Relaxed surfaces of Al3Co2Mn2 (I4/mmm)

Miller indices refer to the conventional cell with roughly a = 2.8 Å, c = 21.4 Å. A slab's termination, or an adsorbate's site, needn't be the most stable one. Unless it was free, the lattice is the bulk crystal's, which may come from another functional.

A (107) slab (18 Al, 12 Co and 12 Mn atoms), relaxed in r2SCAN:
42
Lattice="2.7862 0 0 -1.3931 14.7604 0 0 0 25.1151" pbc="T T F"
Al 0 0.342 7.038
Al 1.393 11.171 7.215
Co 0 13.153 7.248
Mn 1.393 2.644 7.303
Mn 0 4.936 7.338
Al 1.393 7.226 7.41
Co 0 9.186 7.42
Al 1.393 13.262 9.199
Co 0 11.275 9.294
Mn 1.393 0.781 9.447
Al 1.393 9.282 9.373
Mn 0 3.057 9.542
Co 0 7.269 9.488
Al 1.393 5.296 9.611
Al 1.393 11.406 11.277
Co 0 9.405 11.381
Mn 0 13.627 11.427
Al 1.393 7.408 11.496
Mn 0 1.176 11.643
Co 0 5.403 11.609
Al 1.393 3.405 11.735
Al 1.393 9.549 13.38
Co 0 7.551 13.506
Mn 0 11.778 13.472
Al 1.393 5.546 13.619
Co 0 3.55 13.734
Mn 1.393 14.088 13.688
Al 1.393 1.548 13.838
Al 1.393 7.658 15.504
Co 0 5.685 15.627
Mn 0 9.898 15.573
Al 1.393 3.673 15.742
Mn 1.393 12.174 15.668
Co 0 1.679 15.821
Al 0 14.453 15.916
Co 0 3.769 17.695
Al 1.393 5.728 17.704
Mn 0 8.018 17.777
Mn 1.393 10.31 17.811
Al 1.393 1.784 17.9
Co 1.393 14.562 17.867
Al 0 12.613 18.077

A (001) slab (6 Al, 4 Co and 4 Mn atoms, net moment 1.6 μB), relaxed in r2SCAN with the first 7 atoms held:
14
Lattice="2.7862 0 0 0 2.7862 0 0 0 34.6907" pbc="T T F"
Al 0 0 13.59
Co 1.393 1.393 15.027
Al 0 0 16.47
Mn 1.393 1.393 18.22
Mn 0 0 20.04
Al 1.393 1.393 21.79
Co 0 0 23.234
Mn 0 0 7.514
Mn 1.393 1.393 9.071
Al 0 0 10.722
Co 1.393 1.393 12.14
Al 1.393 1.393 24.674
Co 0 0 26.173
Al 1.393 1.393 27.499

A (105) slab (15 Al, 10 Co and 10 Mn atoms), relaxed in r2SCAN:
35
Lattice="2.7862 0 0 -1.3931 13.0879 0 0 0 25.863" pbc="T T F"
Mn 1.393 0.357 7.277
Al 1.393 11.115 7.285
Co 0 9.194 7.78
Al 1.393 7.21 8.07
Co 0 5.259 8.586
Al 1.393 3.303 8.909
Mn 0 1.07 9.346
Mn 0 11.907 9.634
Al 1.393 9.6 9.693
Co 0 7.645 10.094
Al 1.393 5.682 10.501
Co 0 3.716 10.956
Al 1.393 1.798 11.455
Mn 1.393 12.663 11.736
Mn 0 10.317 11.847
Al 1.393 8.093 12.028
Co 0 6.134 12.463
Al 1.393 4.191 12.932
Co 0 2.248 13.4
Al 1.393 0.29 13.835
Mn 1.393 11.154 14.015
Mn 0 8.808 14.127
Al 1.393 6.585 14.408
Co 0 4.666 14.907
Al 1.393 2.7 15.363
Co 0 0.736 15.769
Mn 1.393 9.562 16.227
Al 0 11.87 16.17
Mn 0 7.311 16.517
Al 1.393 5.079 16.955
Co 0 3.123 17.278
Al 1.393 1.172 17.794
Co 1.393 12.275 18.084
Mn 1.393 8.024 18.584
Al 0 10.354 18.577
